Relaxed surfaces of HfBiFe9Ge4Si2 (R3m)

Miller indices refer to the conventional cell with roughly a = 5.1 Å, c = 31.7 Å. A slab's termination, or an adsorbate's site, needn't be the most stable one. Unless it was free, the lattice is the bulk crystal's, which may come from another functional.

A (0001) slab (1 Bi, 9 Fe, 4 Ge, 1 Hf and 2 Si atoms, net moment 6 μB), relaxed in r2SCAN with the first 7 atoms held:
17
Lattice="5.0971 0 0 -2.5486 4.4142 0 0 0 24.5832" pbc="T T F"
Ge 2.549 1.471 11.499
Fe 0 1.452 12.001
Fe -1.291 3.688 12.001
Fe 1.291 3.688 12.001
Si 0 0 13.977
Si 0 2.943 13.964
Hf 2.549 1.471 14.085
Ge 0 0 7.451
Ge 2.549 1.471 7.516
Fe 1.238 0.714 9.578
Fe 3.86 0.714 9.578
Fe 2.549 2.985 9.578
Ge 0 2.943 9.77
Fe 0 1.473 15.869
Fe -1.273 3.678 15.869
Fe 1.273 3.678 15.869
Bi 2.549 1.471 17.238
